Relaxed structures from a DFT study of interstitial H near the interface of Si3N4 on the polar faces of GaN

They can include metastable forms and reference structures, such as a clean host or a free molecule. Learned potentials proposed many of the starting structures, and made any amorphous part.

A periodic cell (Ga75H22N146Si50, charge -1), relaxed in r2SCAN:
293
Lattice="11.4786 0 0 -0.4415 11.4701 0 -0.2932 -0.2245 23.9293" pbc="T T T"
H 7.194 10.272 0.005
N 10.139 1.2 0.443
N 9.144 4.356 0.704
N -0.058 6.524 0.723
N 4.275 11.057 0.748
N 1.655 0.397 0.849
N 6.963 1.937 0.802
N 3.821 2.696 0.832
N 6.103 4.962 0.766
N 10.506 9.585 0.807
N 0.731 3.521 0.86
N 2.994 5.755 0.874
N 8.267 7.324 0.938
N 5.223 8.052 0.891
N 2.115 8.826 0.913
N 7.384 10.373 0.994
Ga 8.71 2.456 1.242
Ga 9.201 10.938 1.299
Ga 6.493 0.241 1.427
Ga 3.352 0.873 1.425
Ga 0.374 1.641 1.361
Ga 5.668 3.151 1.401
Ga 4.71 6.239 1.396
Ga 1.722 6.999 1.433
Ga 10.084 7.803 1.409
Ga 0.797 10.157 1.411
Ga 2.548 4.045 1.468
Ga 10.897 4.791 1.487
Ga 7.814 5.527 1.468
Ga 6.957 8.586 1.541
Ga 3.882 9.317 1.484
N 0.331 1.711 3.343
N 8.769 2.475 3.27
N 9.191 10.911 3.29
N 6.505 0.17 3.387
N 3.451 0.923 3.388
N 5.63 3.237 3.366
N 2.545 3.974 3.412
N 10.934 4.784 3.395
N 7.849 5.523 3.39
N 4.782 6.289 3.374
N 1.663 7.058 3.399
N 10.07 7.822 3.355
N 3.883 9.342 3.41
N 0.782 10.1 3.383
N 6.972 8.586 3.452
Ga 6.987 1.967 3.947
Ga 1.662 0.428 3.983
Ga 10.064 1.208 3.987
Ga 3.88 2.705 4.019
Ga 0.781 3.472 4.014
Ga 9.173 4.231 4.001
Ga 6.072 5.006 4.014
Ga 3.002 5.774 3.994
Ga -0.087 6.567 4.038
Ga 8.313 7.311 4.027
Ga 5.2 8.059 4.046
Ga 2.098 8.842 4.027
Ga 10.498 9.628 3.988
Ga 7.427 10.402 3.993
Ga 4.32 11.134 4.045
N 6.988 1.967 5.922
N 9.19 4.253 5.947
N 10.506 9.631 5.943
N 7.433 10.395 5.947
N 1.672 0.44 5.956
N 10.073 1.204 5.952
N 3.886 2.722 5.971
N 0.794 3.488 5.964
N 6.094 5.014 5.957
N 3.006 5.781 5.953
N -0.089 6.561 5.978
N 8.318 7.325 5.964
N 5.207 8.074 5.982
N 2.113 8.857 5.972
N 4.326 11.141 5.989
Ga 6.542 0.191 6.591
Ga 3.431 0.946 6.614
Ga 0.361 1.709 6.62
Ga 8.742 2.47 6.585
Ga 5.657 3.225 6.585
Ga 2.563 4.001 6.602
Ga 10.96 4.765 6.594
Ga 7.86 5.534 6.567
Ga 4.768 6.282 6.598
Ga 1.695 7.065 6.589
Ga 10.08 7.86 6.601
Ga 6.982 8.609 6.572
Ga 3.88 9.354 6.603
Ga 0.791 10.134 6.614
Ga 9.193 10.894 6.606
N 8.747 2.486 8.533
N 5.658 3.227 8.535
N 10.982 4.777 8.542
N 7.866 5.554 8.5
N 4.781 6.277 8.541
N 1.71 7.073 8.525
N 10.096 7.893 8.546
N 6.986 8.619 8.512
N 3.888 9.346 8.538
N 6.538 0.185 8.552
N 3.438 0.954 8.564
N 0.376 1.716 8.587
N 2.57 4.005 8.556
N 0.807 10.136 8.579
N 9.201 10.899 8.561
Ga 9.193 4.291 9.124
Ga -0.062 6.591 9.128
Ga 8.322 7.344 9.115
Ga 5.226 8.072 9.136
Ga 10.075 1.217 9.187
Ga 6.983 1.969 9.184
Ga 3.892 2.736 9.21
Ga 0.825 3.501 9.236
Ga 6.117 5.006 9.159
Ga 3.006 5.789 9.193
Ga 2.129 8.847 9.203
Ga 7.433 10.387 9.185
Ga 4.31 11.13 9.169
Ga 1.698 0.432 9.267
Ga 10.535 9.671 9.272
N 9.195 4.34 11.043
N -0.058 6.633 11.042
N 8.34 7.372 11.025
N 10.058 1.241 11.12
N 6.993 1.96 11.147
N 6.138 4.98 11.108
N 3.007 5.798 11.133
N 5.249 8.041 11.066
N 2.154 8.826 11.145
N 7.429 10.39 11.149
N 4.278 11.09 11.1
N 1.712 0.426 11.233
N 3.898 2.746 11.157
N 0.828 3.522 11.227
N 10.551 9.741 11.289
Ga 10.962 4.865 11.64
Ga 6.475 0.155 11.704
Ga 8.775 2.564 11.691
Ga 7.869 5.622 11.716
Ga 4.795 6.251 11.708
Ga 10.089 7.897 11.71
Ga 6.999 8.583 11.702
Ga 3.934 9.279 11.74
Ga 0.349 1.704 11.835
Ga 5.664 3.211 11.774
Ga 1.679 7.054 11.799
Ga 3.48 0.954 11.856
Ga 2.61 4.044 11.907
Ga 9.131 10.999 11.861
Ga 0.934 10.098 11.969
H 3.71 1.099 13.423
H 0.199 1.503 13.367
N 6.127 0.016 13.536
N 8.968 2.959 13.537
N 10.803 5.213 13.559
N 8.092 5.782 13.627
N 5.018 6.109 13.6
N 10.003 7.835 13.601
N 6.998 8.283 13.59
N 1.413 7.157 13.712
N 4.08 8.7 13.714
N 2.975 4.259 13.766
N 9.06 0.002 13.903
N 5.597 3.135 13.86
N 1.574 9.849 13.863
H -0.006 4.549 13.991
H 6.57 3.393 14.07
Si 9.168 4.583 14.071
H 4.289 9.634 14.101
Si -0.207 6.854 14.229
Si 8.42 7.427 14.15
Si 5.508 7.616 14.201
H 0.442 2.661 14.431
Si 4.568 4.651 14.355
Si 2.397 8.373 14.457
H 9.354 10.977 14.47
Si 5.645 1.343 14.584
Si 6.999 11.178 14.589
Si 8.868 1.72 14.697
N 0.548 3.42 15.107
Si 0.887 10.663 15.133
Si 2.185 3.894 15.226
N 7.295 1.377 15.267
N 1.514 0.87 15.435
N 10.678 10.658 15.648
N 9.217 4.332 15.737
N 3.373 2.75 15.842
N 4.697 0.491 15.886
N 10.112 1.839 15.905
N 5.72 7.649 15.909
N 8.509 7.857 15.86
N 6.665 10.184 15.901
N -0.378 6.78 15.959
N 4.717 4.838 16.084
N 2.836 8.091 16.127
Si 10.628 3.46 16.16
Si -0.087 0.804 16.276
Si 3.019 1.184 16.256
H 9.059 5.123 16.346
N 1.976 5.257 16.307
Si 7.073 8.589 16.435
N 1.364 10.101 16.692
Si 9.865 7.591 16.9
Si 4.378 7.942 16.893
Si 5.357 10.898 16.886
Si 4.527 3.356 16.991
H 6.441 2.12 17.06
Si 0.524 5.726 17.063
Si 3.432 5.411 17.179
Si -0.245 10.19 17.259
N 4.349 9.616 17.433
Si 2.596 9.359 17.518
N -0.373 4.206 17.591
N 5.702 2.382 17.717
N 2.606 1.368 17.908
H 6.907 6.075 17.852
N 10.452 8.898 17.949
N -0.084 0.3 17.986
N 9.495 6.461 18.117
N 4.031 6.701 18.099
N 7.149 8.781 18.139
N 6.933 0.148 18.158
N 3.465 4.03 18.196
H 2.165 0.59 18.377
N 0.727 6.64 18.491
H 8.815 2.137 18.641
H 1.296 7.491 18.559
Si 8.026 6.013 18.81
Si 2.659 2.745 18.943
Si 7.445 10.369 18.869
Si 5.961 1.287 19.136
N 9.715 2.203 19.112
Si 10.119 3.897 19.06
N 2.12 9.196 19.08
N 8.405 4.431 19.343
Si 10.426 0.667 19.413
Si 10.737 6.54 19.367
N 9.06 10.641 19.495
Si 6.557 8.137 19.701
Si 10.242 9.281 19.676
Si 4.257 6.313 19.82
N 5.019 -0.029 19.921
N 1.295 3.058 19.982
N 3.818 2.326 20.116
N 10.975 5.004 20.08
N 5.46 4.926 20.156
N 7.592 6.905 20.244
N 4.941 7.941 20.222
N 6.682 9.77 20.294
N 6.419 2.491 20.353
Si 7.131 4.055 20.416
N 10.081 7.74 20.383
Si 1.757 10.084 20.424
N 2.154 0.365 20.49
Si 1.144 4.713 20.64
N 2.648 5.792 20.618
Si 4.906 3.393 20.737
N 0.049 9.852 20.689
Si 3.791 0.749 20.771
Si 4.8 9.753 20.75
N 11.013 0.936 21.143
Si 1.149 1.615 21.054
H -0.3 10.638 21.24
Si 8.782 7.388 21.468
N 3.167 9.906 21.59
H 0.512 8.268 21.885
Si 7.287 10.094 21.898
N 8.372 0.291 22.115
Si 2.551 6.856 22.055
N 7.366 4.281 22.173
N 0.806 7.347 22.212
N 8.271 8.77 22.301
H 7.559 0.845 22.407
N 4.533 3.63 22.412
N 0.731 4.834 22.387
N 9.518 6.013 22.433
N 5.55 10.141 22.376
N 4.092 0.935 22.46
Si 9.812 1.245 22.477
N 10.114 3.019 22.534
N 1.682 2.308 22.552
H 5.535 6.116 22.574
Si 8.95 4.367 22.855
Si 5.797 4.711 22.937
Si -0.256 6.196 22.859
Si 4.052 10.806 22.911
Si 3.437 2.398 23.031
Si 0.373 3.33 23.062
H 10.144 9.324 23.714
H 4.922 7.864 23.797
H 1.834 8.572 23.821
H 7.953 7.229 23.852

A periodic cell (Ga75H22N146Si50, charge +1), relaxed in r2SCAN:
293
Lattice="11.4786 0 0 -0.4415 11.4701 0 -0.2932 -0.2245 23.9293" pbc="T T T"
H 7.245 10.3 0.023
N 10.163 1.226 0.441
N 0.036 6.625 0.549
N 9.187 4.402 0.69
N 1.69 0.429 0.832
N 6.995 1.964 0.792
N 3.843 2.711 0.841
N 0.765 3.561 0.84
N 6.134 4.978 0.768
N 2.171 8.854 0.835
N 10.544 9.632 0.786
N 4.308 11.089 0.784
N 3.06 5.774 0.858
N 8.308 7.352 0.93
N 5.268 8.076 0.895
N 7.421 10.401 1.011
Ga 8.736 2.496 1.26
Ga 9.236 10.967 1.323
Ga 0.408 1.672 1.365
Ga 5.696 3.168 1.417
Ga 10.954 4.868 1.429
Ga 4.752 6.26 1.42
Ga 1.791 7.027 1.374
Ga 10.137 7.84 1.357
Ga 0.846 10.182 1.391
Ga 6.535 0.274 1.454
Ga 3.373 0.899 1.461
Ga 2.589 4.086 1.471
Ga 7.847 5.558 1.468
Ga 3.921 9.336 1.498
Ga 7 8.612 1.564
N 0.359 1.739 3.337
N 8.799 2.503 3.271
N 10.97 4.831 3.344
N 10.109 7.846 3.314
N 9.223 10.937 3.298
N 6.536 0.197 3.403
N 3.475 0.947 3.406
N 5.657 3.259 3.372
N 2.573 4.002 3.409
N 7.877 5.548 3.384
N 4.816 6.316 3.386
N 1.696 7.088 3.354
N 3.912 9.364 3.414
N 0.818 10.123 3.362
N 7.005 8.612 3.465
Ga 1.684 0.449 3.993
Ga 10.094 1.236 3.994
Ga 7.015 1.995 3.966
Ga 3.903 2.734 4.031
Ga 0.806 3.507 4.002
Ga 9.213 4.266 3.987
Ga 6.103 5.029 4.024
Ga 3.026 5.806 3.99
Ga -0.049 6.601 4.021
Ga 8.354 7.335 4.021
Ga 2.124 8.862 4.024
Ga 10.534 9.647 3.979
Ga 7.458 10.427 4.009
Ga 5.231 8.083 4.061
Ga 4.346 11.157 4.059
N 7.009 1.989 5.934
N 9.217 4.275 5.937
N 10.531 9.648 5.938
N 1.689 0.458 5.964
N 10.095 1.225 5.957
N 3.903 2.744 5.98
N 0.811 3.511 5.956
N 6.116 5.034 5.965
N 3.023 5.806 5.951
N -0.064 6.583 5.965
N 8.345 7.345 5.96
N 5.228 8.096 5.993
N 2.131 8.877 5.972
N 7.456 10.415 5.96
N 4.344 11.161 6.001
Ga 6.561 0.21 6.599
Ga 3.447 0.967 6.623
Ga 0.382 1.732 6.626
Ga 8.765 2.493 6.587
Ga 5.675 3.245 6.593
Ga 2.578 4.024 6.602
Ga 10.982 4.789 6.593
Ga 7.886 5.554 6.565
Ga 4.785 6.301 6.601
Ga 1.714 7.087 6.596
Ga 10.105 7.879 6.602
Ga 7.005 8.626 6.576
Ga 3.896 9.372 6.612
Ga 0.811 10.153 6.622
Ga 9.218 10.913 6.609
N 8.76 2.499 8.541
N 5.668 3.239 8.546
N 10.994 4.793 8.546
N 7.882 5.568 8.503
N 4.789 6.291 8.548
N 1.718 7.092 8.539
N 6.998 8.629 8.521
N 6.548 0.197 8.561
N 3.446 0.971 8.58
N 0.391 1.73 8.601
N 2.578 4.021 8.561
N 10.111 7.907 8.553
N 3.893 9.359 8.553
N 0.82 10.154 8.597
N 9.217 10.912 8.57
Ga 9.206 4.303 9.126
Ga -0.052 6.604 9.138
Ga 8.336 7.357 9.119
Ga 5.235 8.085 9.137
Ga 10.088 1.231 9.193
Ga 6.994 1.981 9.186
Ga 3.898 2.754 9.215
Ga 0.834 3.517 9.24
Ga 6.129 5.02 9.153
Ga 3.014 5.803 9.197
Ga 2.135 8.862 9.221
Ga 7.445 10.399 9.181
Ga 4.319 11.144 9.171
Ga 1.71 0.448 9.286
Ga 10.547 9.683 9.277
N 8.346 7.382 11.038
N 10.067 1.247 11.136
N 9.198 4.343 11.054
N 6.142 4.99 11.106
N 3.005 5.805 11.146
N -0.058 6.639 11.062
N 5.245 8.05 11.077
N 4.277 11.097 11.111
N 6.994 1.962 11.158
N 3.897 2.763 11.176
N 0.827 3.531 11.241
N 2.146 8.836 11.184
N 7.432 10.396 11.151
N 1.724 0.436 11.281
N 10.557 9.747 11.317
Ga 10.96 4.87 11.646
Ga 6.479 0.155 11.706
Ga 8.774 2.565 11.692
Ga 7.87 5.625 11.705
Ga 4.797 6.254 11.699
Ga 10.094 7.903 11.723
Ga 6.997 8.593 11.694
Ga 3.933 9.286 11.744
Ga 5.672 3.224 11.771
Ga 1.679 7.053 11.814
Ga 3.502 0.972 11.855
Ga 0.35 1.719 11.855
Ga 2.601 4.057 11.92
Ga 9.129 11.003 11.853
Ga 0.928 10.109 12.001
H 0.198 1.536 13.395
N 6.094 -0.035 13.535
H 3.847 1.146 13.457
N 8.945 2.95 13.548
N 10.79 5.202 13.588
N 8.079 5.78 13.629
N 5.008 6.1 13.599
N 9.998 7.825 13.631
N 6.979 8.287 13.59
N 1.404 7.124 13.747
N 4.057 8.678 13.748
N 2.941 4.273 13.801
N 9.018 -0.007 13.933
N 5.571 3.136 13.857
H -0.016 4.538 13.999
N 1.564 9.811 13.967
H 6.541 3.376 14.093
Si 9.143 4.572 14.072
Si 8.396 7.422 14.122
H 4.267 9.618 14.12
Si -0.217 6.835 14.249
Si 5.492 7.606 14.186
Si 4.552 4.644 14.348
H 0.43 2.668 14.445
Si 5.554 1.308 14.534
Si 2.387 8.335 14.482
H 9.309 10.959 14.473
Si 6.948 11.17 14.608
Si 8.813 1.712 14.704
N 0.541 3.393 15.162
N 7.229 1.367 15.256
Si 2.17 3.895 15.265
Si 0.9 10.598 15.253
N 1.507 0.808 15.496
N 9.188 4.323 15.742
N 10.675 10.629 15.727
N 3.359 2.728 15.849
N 8.459 7.871 15.845
N 4.641 0.436 15.898
N 10.074 1.831 15.915
N 5.695 7.636 15.903
N 6.587 10.172 15.925
N -0.392 6.778 16.019
N 4.705 4.823 16.083
Si 10.595 3.455 16.168
N 2.802 8.045 16.182
Si -0.11 0.819 16.268
Si 3.015 1.164 16.276
H 8.992 5.094 16.363
N 1.947 5.245 16.408
Si 7.023 8.59 16.436
Si 9.765 7.517 16.849
Si 4.379 7.91 16.9
N 1.34 10.065 16.913
Si 5.273 10.865 16.912
H 6.417 2.042 17.046
Si 4.539 3.329 16.973
Si 3.451 5.381 17.201
Si 0.493 5.724 17.153
Si -0.291 10.263 17.331
N 4.276 9.561 17.545
N 11.055 4.206 17.614
Si 2.549 9.177 17.612
N 5.698 2.346 17.709
H 6.805 6.038 17.841
N 2.601 1.342 17.926
N -0.129 0.345 18.02
N 10.532 8.85 18.003
N 9.387 6.452 18.106
N 4.064 6.687 18.102
N 6.864 0.115 18.171
N 3.502 3.992 18.197
H -0.085 8.206 18.15
N 7.115 8.754 18.151
H 2.11 0.586 18.375
H 8.731 2.123 18.647
N 0.576 6.778 18.59
Si 7.912 5.984 18.808
Si 2.681 2.72 18.932
Si 7.373 10.35 18.873
Si 5.917 1.27 19.146
N 9.627 2.193 19.125
Si 10.057 3.866 19.056
N 8.364 4.426 19.345
N 2.084 8.845 19.346
Si 10.37 0.691 19.432
Si 10.549 6.471 19.409
N 9.01 10.642 19.457
Si 6.51 8.122 19.725
Si 4.289 6.265 19.82
Si 10.119 9.31 19.756
N 4.982 -0.077 19.948
N 1.307 3.014 19.963
Si 1.613 7.259 19.979
N 3.824 2.289 20.115
N 10.946 4.952 20.073
N 5.435 4.894 20.163
N 2.561 5.843 20.261
N 7.504 6.858 20.259
N 9.906 7.757 20.33
N 4.9 7.919 20.267
N 6.656 9.75 20.316
N 6.408 2.465 20.366
Si 7.124 4.024 20.448
N 2.15 0.309 20.507
Si 1.142 4.63 20.629
Si 1.734 10.059 20.616
N -0.021 9.887 20.683
Si 3.786 0.734 20.797
Si 4.901 3.361 20.757
Si 4.789 9.735 20.806
N 10.994 0.929 21.134
Si 1.14 1.591 21.057
H -0.36 10.736 21.163
Si 8.695 7.36 21.491
N 0.713 7.353 21.576
H 0.19 8.229 21.562
N 3.149 9.864 21.686
Si 7.265 10.097 21.923
N 8.371 0.287 22.124
N 7.368 4.295 22.179
N 0.778 4.818 22.327
N 8.231 8.759 22.309
H 7.562 0.838 22.438
N 4.519 3.631 22.411
N 9.554 6.015 22.363
N 5.538 10.144 22.402
N 4.085 0.932 22.471
Si 9.804 1.256 22.516
N 1.681 2.294 22.537
N 10.125 3.027 22.518
H 5.501 6.112 22.562
Si -0.156 6.225 22.673
Si 8.971 4.385 22.849
Si 5.788 4.716 22.953
Si 4.061 10.824 22.971
Si 3.436 2.399 23.053
Si 0.385 3.341 23.053
H 1.938 8.628 23.743
H 10.181 9.394 23.694
H 7.958 7.271 23.849
H 5.01 7.903 23.805

A periodic cell (Ga75H22N146Si50, charge +1), relaxed in r2SCAN:
293
Lattice="11.4786 0 0 -0.4415 11.4701 0 -0.2932 -0.2245 23.9293" pbc="T T T"
H 7.263 10.283 0.023
N 10.157 1.22 0.446
N 0.028 6.619 0.554
N 9.178 4.396 0.691
N 1.684 0.423 0.829
N 6.99 1.957 0.788
N 3.837 2.706 0.841
N 6.13 4.973 0.768
N 2.164 8.848 0.835
N 10.538 9.627 0.786
N 4.297 11.082 0.78
N 0.757 3.556 0.851
N 3.054 5.768 0.856
N 8.302 7.348 0.931
N 5.263 8.071 0.895
N 7.417 10.395 1.013
Ga 8.731 2.49 1.262
Ga 9.232 10.962 1.328
Ga 0.402 1.665 1.37
Ga 5.692 3.162 1.416
Ga 10.943 4.863 1.435
Ga 4.747 6.255 1.419
Ga 1.785 7.02 1.376
Ga 10.13 7.836 1.36
Ga 0.84 10.176 1.392
Ga 6.531 0.267 1.45
Ga 3.366 0.895 1.462
Ga 2.583 4.081 1.473
Ga 7.842 5.554 1.469
Ga 3.915 9.328 1.498
Ga 6.995 8.606 1.566
N 0.356 1.734 3.34
N 8.795 2.499 3.271
N 10.966 4.827 3.348
N 10.106 7.843 3.316
N 9.221 10.933 3.301
N 6.533 0.192 3.399
N 3.472 0.943 3.406
N 5.655 3.255 3.37
N 2.57 3.998 3.41
N 7.874 5.545 3.385
N 4.813 6.311 3.385
N 1.693 7.084 3.354
N 3.909 9.36 3.413
N 0.815 10.12 3.362
N 7.002 8.608 3.466
Ga 1.682 0.445 3.996
Ga 10.091 1.232 3.997
Ga 7.012 1.991 3.966
Ga 3.901 2.73 4.032
Ga 0.804 3.503 4.003
Ga 9.209 4.262 3.99
Ga 6.101 5.025 4.024
Ga 3.024 5.802 3.991
Ga -0.052 6.598 4.022
Ga 8.351 7.331 4.022
Ga 2.122 8.858 4.025
Ga 10.532 9.643 3.981
Ga 7.456 10.423 4.01
Ga 5.229 8.078 4.061
Ga 4.344 11.153 4.058
N 7.01 1.986 5.933
N 9.216 4.273 5.937
N 10.531 9.646 5.938
N 1.69 0.456 5.964
N 10.095 1.223 5.958
N 3.904 2.741 5.98
N 0.811 3.508 5.956
N 6.117 5.031 5.964
N 3.024 5.803 5.951
N -0.064 6.581 5.966
N 8.346 7.342 5.96
N 5.229 8.093 5.992
N 2.132 8.874 5.972
N 7.456 10.413 5.959
N 4.345 11.158 6
Ga 6.562 0.207 6.599
Ga 3.448 0.965 6.622
Ga 0.382 1.73 6.627
Ga 8.765 2.491 6.589
Ga 5.676 3.242 6.594
Ga 2.579 4.022 6.602
Ga 10.982 4.787 6.593
Ga 7.886 5.552 6.566
Ga 4.787 6.298 6.601
Ga 1.714 7.084 6.595
Ga 10.105 7.877 6.602
Ga 7.007 8.623 6.576
Ga 3.897 9.369 6.612
Ga 0.811 10.15 6.623
Ga 9.218 10.911 6.61
N 8.763 2.499 8.542
N 5.672 3.239 8.546
N 10.996 4.792 8.545
N 7.885 5.568 8.503
N 4.793 6.289 8.547
N 1.722 7.09 8.537
N 7.003 8.628 8.519
N 6.553 0.197 8.56
N 3.45 0.97 8.578
N 0.394 1.73 8.601
N 2.581 4.02 8.561
N 10.114 7.906 8.551
N 3.898 9.358 8.552
N 0.822 10.153 8.596
N 9.22 10.912 8.57
Ga 9.21 4.303 9.129
Ga -0.05 6.602 9.136
Ga 8.341 7.356 9.121
Ga 5.242 8.083 9.135
Ga 10.091 1.231 9.195
Ga 6.998 1.981 9.188
Ga 3.902 2.754 9.215
Ga 0.837 3.517 9.242
Ga 6.134 5.02 9.155
Ga 3.019 5.801 9.195
Ga 2.139 8.86 9.217
Ga 7.449 10.399 9.181
Ga 4.323 11.145 9.168
Ga 1.713 0.448 9.283
Ga 10.55 9.681 9.278
N 8.355 7.383 11.038
N 10.071 1.25 11.137
N 9.204 4.346 11.056
N 6.15 4.991 11.108
N 3.013 5.804 11.143
N -0.054 6.639 11.058
N 5.258 8.049 11.073
N 4.283 11.1 11.107
N 6.999 1.963 11.159
N 3.903 2.763 11.175
N 0.833 3.533 11.242
N 2.154 8.836 11.177
N 7.438 10.397 11.151
N 1.73 0.439 11.277
N 10.562 9.748 11.315
Ga 6.486 0.155 11.705
Ga 8.779 2.57 11.697
Ga 10.966 4.873 11.652
Ga 7.878 5.63 11.713
Ga 4.804 6.255 11.698
Ga 10.102 7.903 11.73
Ga 7.009 8.593 11.698
Ga 3.944 9.287 11.73
Ga 5.678 3.226 11.771
Ga 1.682 7.051 11.803
Ga 3.508 0.972 11.852
Ga 0.355 1.72 11.855
Ga 2.607 4.057 11.919
Ga 9.134 11.006 11.856
Ga 0.934 10.11 11.989
H 0.207 1.532 13.394
N 6.097 -0.034 13.535
H 3.857 1.149 13.455
N 8.945 2.959 13.552
N 10.801 5.205 13.592
N 8.09 5.788 13.634
N 5.015 6.105 13.6
N 10.015 7.828 13.635
N 6.999 8.292 13.595
N 1.415 7.125 13.734
N 4.076 8.684 13.727
N 2.951 4.274 13.799
N 9.02 0.002 13.926
N 5.578 3.14 13.858
H -0.008 4.538 14.002
N 1.575 9.819 13.952
H 6.549 3.378 14.092
Si 9.152 4.58 14.08
Si 8.417 7.428 14.146
H 4.284 9.627 14.097
Si 5.512 7.61 14.182
Si 4.56 4.647 14.347
Si -0.204 6.839 14.266
H 0.438 2.664 14.447
Si 2.403 8.34 14.436
Si 5.558 1.31 14.531
H 9.316 10.972 14.47
Si 6.956 11.173 14.603
Si 8.817 1.717 14.704
N 0.55 3.39 15.161
Si 0.879 10.599 15.228
N 7.231 1.368 15.258
Si 2.174 3.9 15.261
N 1.513 0.8 15.503
N 9.202 4.337 15.75
N 10.658 10.645 15.672
N 3.363 2.728 15.847
N 4.644 0.434 15.9
N 10.079 1.838 15.912
N 5.722 7.635 15.9
N 8.492 7.871 15.861
N 6.601 10.173 15.923
N -0.368 6.794 16.03
N 4.706 4.825 16.086
N 2.849 8.053 16.129
Si 10.605 3.46 16.171
Si -0.111 0.816 16.27
Si 3.016 1.167 16.277
H 9.042 5.129 16.357
N 1.951 5.254 16.398
Si 7.056 8.591 16.434
Si 9.819 7.58 16.903
Si 4.413 7.889 16.899
N 1.279 10.025 16.885
Si 5.293 10.873 16.903
H 6.412 2.045 17.045
Si 4.537 3.33 16.973
Si 3.445 5.374 17.199
Si 0.501 5.738 17.161
Si -0.384 10.212 17.286
Si 2.587 9.208 17.44
N 4.282 9.563 17.534
N 11.068 4.204 17.618
N 5.692 2.346 17.71
H 6.812 6.047 17.828
N 2.586 1.335 17.929
N -0.15 0.317 18.001
N 10.351 8.906 17.97
N 9.399 6.438 18.098
N 4.054 6.684 18.101
N 6.858 0.117 18.172
N 3.492 3.988 18.196
N 7.092 8.765 18.151
H 2.018 0.604 18.33
H 8.74 2.121 18.625
N 0.613 6.721 18.629
Si 7.921 5.987 18.793
Si 2.663 2.718 18.93
H 1.007 8.862 18.909
Si 7.369 10.356 18.88
Si 10.046 3.873 19.046
Si 5.915 1.272 19.143
N 9.627 2.195 19.118
N 8.348 4.421 19.33
N 1.963 8.855 19.288
Si 10.356 0.684 19.422
Si 10.553 6.492 19.392
N 8.976 10.665 19.506
Si 6.498 8.123 19.714
Si 10.086 9.291 19.669
Si 4.298 6.253 19.823
N 4.966 -0.071 19.944
N 1.279 3 19.958
Si 1.6 7.152 20.018
N 3.801 2.304 20.123
N 10.911 4.953 20.086
N 5.437 4.891 20.161
N 7.491 6.859 20.247
N 4.875 7.926 20.249
N 2.601 5.813 20.309
N 9.899 7.759 20.336
N 6.633 9.751 20.316
N 6.394 2.463 20.364
Si 7.117 4.024 20.439
N 2.135 0.327 20.526
Si 1.088 4.596 20.636
N -0.039 9.878 20.636
Si 1.693 10.105 20.672
Si 3.777 0.75 20.793
Si 4.893 3.362 20.757
Si 4.79 9.745 20.797
N 10.979 0.92 21.138
Si 1.113 1.597 21.069
H -0.409 10.712 21.125
Si 8.683 7.36 21.483
H 0.167 8.201 21.523
N 0.705 7.336 21.579
N 3.125 9.849 21.663
Si 7.253 10.091 21.922
N 8.351 0.278 22.15
N 7.361 4.288 22.174
N 0.757 4.809 22.335
N 8.198 8.744 22.316
N 4.517 3.625 22.414
N 9.538 6.014 22.369
N 5.516 10.138 22.397
H 7.554 0.815 22.516
N 4.071 0.926 22.469
Si 9.791 1.245 22.519
N 1.669 2.296 22.542
N 10.116 3.018 22.526
H 5.495 6.106 22.562
Si -0.179 6.213 22.682
Si 8.961 4.379 22.849
Si 5.785 4.71 22.954
Si 4.049 10.821 22.969
Si 3.427 2.398 23.054
Si 0.37 3.333 23.067
H 1.93 8.618 23.743
H 10.174 9.389 23.695
H 5.008 7.897 23.804
H 7.953 7.271 23.851
